Relaxed point defects in Pt3In3Ge4 (Im-3m)

Each is one defect in a periodic cell, named by the atoms that it adds and removes. Nearby atoms may have rearranged, and its site needn't be the most stable one. Unless it was free, the lattice is the bulk crystal's, which may come from another functional.

One interstitial H atom (Ge16HIn12Pt12), relaxed in r2SCAN with the lattice free:
41
Lattice="-9.1596 -0.0169 0.0169 -0.0169 -9.1596 0.0169 -0.0169 -0.0169 9.1596" pbc="T T T"
Pt -2.934 -9.155 0.045
In -2.282 -4.571 0.031
Pt -9.152 -2.937 0.045
In -4.568 -2.284 0.031
Pt -0.025 -6.229 0.061
Pt -6.226 -0.028 0.061
Ge -7.633 -7.636 1.639
Ge -1.555 -7.627 1.59
Ge -7.624 -1.557 1.59
Ge -1.532 -1.535 1.568
Pt -4.57 -4.573 1.682
In -4.585 -9.158 2.334
In -9.155 -4.588 2.334
Pt -9.169 -9.172 2.986
Ge -6.106 -6.109 3.029
Ge -3.025 -6.101 3.061
Ge -6.099 -3.028 3.061
Ge -3.031 -3.034 3.067
In -2.298 -9.158 4.621
Pt -4.555 -7.5 4.59
Pt -7.497 -4.557 4.59
Pt -1.646 -4.573 4.606
In -9.155 -2.301 4.621
Pt -4.57 -1.649 4.606
In -6.878 -9.144 4.651
In -9.141 -6.881 4.651
Ge -5.911 -5.914 5.947
Ge -2.994 -6.109 6.142
Ge -6.106 -2.997 6.142
Ge -3.025 -3.028 6.134
Pt -0.025 -0.028 6.261
In -4.616 -9.144 6.914
H -6.878 -6.881 6.914
In -9.141 -4.619 6.914
Pt -4.555 -4.557 7.533
Ge -1.603 -7.636 7.669
Ge -7.633 -1.606 7.669
Ge -1.555 -1.557 7.66
Ge -7.845 -7.848 7.881
In -4.616 -6.881 9.176
In -6.878 -4.619 9.176
